Relaxed structures from a DFT study of a free-standing (111) film of 5 cation layers cut from polar orthorhombic (Pca21) HfO2; polar axis c, with 1 HCl taken up on each face per 45 Å² cell

They can include metastable forms, forms that only their symmetry keeps from distorting, and reference structures, such as a clean host or a free molecule. Many lattices were held, and may come from another functional. Learned potentials proposed many of the starting structures, and made any amorphous part.

A film (2 Cl, 2 H, 20 Hf and 40 O atoms), relaxed in r2SCAN+rVV10:
64
Lattice="7.1084 0 0 3.5377 6.319 0 0 0 30.8" pbc="T T F"
Cl 6.192 4.483 6.983
H 5.025 6.083 7.458
O 0.908 0.179 8.134
O 8.707 5.771 8.364
O 3.526 2.569 8.535
O 6.89 2.474 9.094
Hf 3.364 4.828 9.14
Hf 5.145 1.351 9.273
Hf 1.786 1.716 9.288
Hf 7.113 4.596 9.326
O 3.296 0.293 9.881
O 8.929 3.736 9.984
O 5.117 4.47 10.041
O 6.493 0.079 10.39
O 4.658 2.01 11.149
O 1.562 1.495 11.262
O 7.157 4.58 11.513
Hf 3.434 0.471 12.066
Hf 5.322 3.707 12.147
O 3.346 4.452 12.173
Hf 8.747 3.385 12.288
Hf 7.104 0.265 12.358
O 6.879 2.291 12.848
O 5.381 5.755 12.892
O 5.134 0.076 13.018
O 2.878 2.032 13.321
O 8.183 4.024 14.138
O 5.084 3.491 14.187
O 7.156 0.236 14.509
Hf 6.96 2.465 15.021
O 3.343 0.113 15.124
Hf 8.855 5.702 15.137
Hf 5.178 5.36 15.242
Hf 3.504 2.241 15.303
O 5.363 1.435 15.835
O 3.292 4.268 15.818
O 1.546 2.05 15.973
O 6.414 4.015 16.29
O 4.629 5.99 17.108
O 8.624 5.514 17.17
O 3.575 2.194 17.461
Hf 3.383 4.44 17.954
O 6.848 2.082 18.12
Hf 5.139 1.03 18.208
Hf 1.721 1.369 18.175
Hf 7.062 4.226 18.249
O 8.878 3.436 18.645
O 6.776 6.21 18.799
O 5.079 3.957 18.948
O 10.033 6.009 19.245
O 4.54 1.593 20.057
O 1.583 1.289 20.231
O 7.127 4.171 20.448
Hf 5.217 3.339 20.931
Hf 3.34 0.021 20.97
O 3.222 3.926 21.078
Hf 10.436 6.235 21.192
Hf 8.577 3.004 21.501
O 6.64 1.945 21.685
O 5.169 5.358 21.68
O 8.604 5.876 21.83
O 2.865 1.523 22.372
H 2.999 1.494 23.323
Cl 8.233 3.511 23.817

A film (2 Cl, 2 H, 20 Hf and 40 O atoms), relaxed in r2SCAN+rVV10:
64
Lattice="7.1084 0 0 3.5377 6.319 0 0 0 30.6" pbc="T T F"
Cl 6.202 4.481 6.993
H 5.031 6.077 7.472
O 0.914 0.173 8.148
O 8.716 5.765 8.376
O 3.534 2.564 8.551
O 6.897 2.469 9.105
Hf 3.369 4.824 9.156
Hf 5.152 1.345 9.283
Hf 1.792 1.71 9.304
Hf 7.122 4.591 9.335
O 3.303 0.287 9.891
O 8.934 3.731 9.996
O 5.125 4.464 10.052
O 6.499 0.074 10.405
O 4.665 2.004 11.16
O 1.569 1.488 11.277
O 7.163 4.576 11.522
Hf 3.442 0.464 12.078
Hf 5.331 3.7 12.146
O 3.355 4.446 12.183
Hf 8.753 3.382 12.306
Hf 7.105 0.259 12.379
O 6.886 2.288 12.86
O 5.389 5.745 12.913
O 5.138 0.073 13.033
O 2.886 2.027 13.332
O 5.091 3.475 14.189
O 8.183 4.026 14.15
O 7.161 0.234 14.528
Hf 6.957 2.464 15.034
O 3.339 0.115 15.16
Hf 5.182 5.336 15.229
Hf 8.858 5.694 15.179
Hf 3.53 2.248 15.304
O 5.366 1.43 15.846
O 3.307 4.262 15.828
O 1.559 2.063 15.971
O 6.42 4.017 16.297
O 4.625 5.964 17.105
O 8.649 5.486 17.196
O 3.575 2.225 17.472
Hf 3.388 4.44 18.005
Hf 1.747 1.329 18.053
O 6.879 2.082 18.092
Hf 5.149 1.053 18.28
Hf 7.015 4.232 18.286
O 8.873 3.414 18.828
O 6.849 6.236 18.782
O 5.081 3.995 18.956
O 9.978 6.011 19.277
O 1.586 1.145 20.055
O 4.571 1.661 20.128
O 7.095 4.238 20.484
Hf 3.359 0.066 20.999
Hf 8.636 2.912 20.993
O 3.217 4.007 21.099
Hf 5.241 3.377 21.204
Hf 10.432 6.234 21.232
O 6.851 1.97 21.629
O 5.182 5.443 21.669
O 8.591 5.971 21.932
O 2.629 1.609 22.282
H 3.235 1.982 22.958
Cl 4.891 3.066 23.607

A film (2 Cl, 2 H, 20 Hf and 40 O atoms), relaxed in r2SCAN+rVV10:
64
Lattice="7.1084 0 0 3.5377 6.319 0 0 0 30.9" pbc="T T F"
Cl 6.57 4.476 7.008
H 8.511 5.88 7.328
O 8.803 5.939 8.249
O 1.01 0.106 8.399
O 3.594 2.565 8.558
O 6.917 2.475 9.207
Hf 3.514 4.94 9.223
Hf 1.814 1.68 9.284
Hf 5.144 1.527 9.419
Hf 7.127 4.584 9.41
O 8.948 3.799 9.942
O 3.398 0.279 9.964
O 5.179 4.353 10.125
O 6.348 0.046 10.486
O 1.57 1.473 11.28
O 4.631 2.047 11.287
O 7.186 4.57 11.61
Hf 3.448 0.453 12.131
O 3.363 4.444 12.227
Hf 8.774 3.36 12.325
Hf 5.357 3.713 12.268
Hf 7.092 0.254 12.418
O 6.895 2.278 12.915
O 5.384 5.752 12.954
O 5.138 0.087 13.114
O 2.864 2.012 13.396
O 8.208 4.004 14.191
O 5.094 3.479 14.278
O 7.167 0.216 14.571
Hf 6.982 2.449 15.091
O 3.352 0.096 15.204
Hf 8.865 5.68 15.205
Hf 5.186 5.353 15.328
Hf 3.514 2.222 15.373
O 5.379 1.42 15.905
O 3.303 4.252 15.894
O 1.557 2.028 16.05
O 6.44 4.002 16.358
O 8.637 5.5 17.244
O 4.639 5.975 17.186
O 3.586 2.179 17.533
Hf 3.391 4.423 18.028
O 6.861 2.067 18.195
Hf 5.152 1.015 18.279
Hf 1.734 1.356 18.254
Hf 7.074 4.211 18.321
O 8.89 3.42 18.72
O 6.787 6.195 18.872
O 5.091 3.942 19.018
O 10.045 5.994 19.319
O 4.552 1.577 20.129
O 1.596 1.275 20.307
O 7.139 4.157 20.521
Hf 3.352 0.007 21.043
Hf 5.229 3.324 21.001
O 3.233 3.91 21.15
Hf 10.447 6.222 21.265
Hf 8.588 2.991 21.577
O 6.652 1.931 21.758
O 5.18 5.343 21.751
O 8.616 5.86 21.904
O 2.876 1.508 22.447
H 3.013 1.479 23.398
Cl 8.243 3.498 23.892
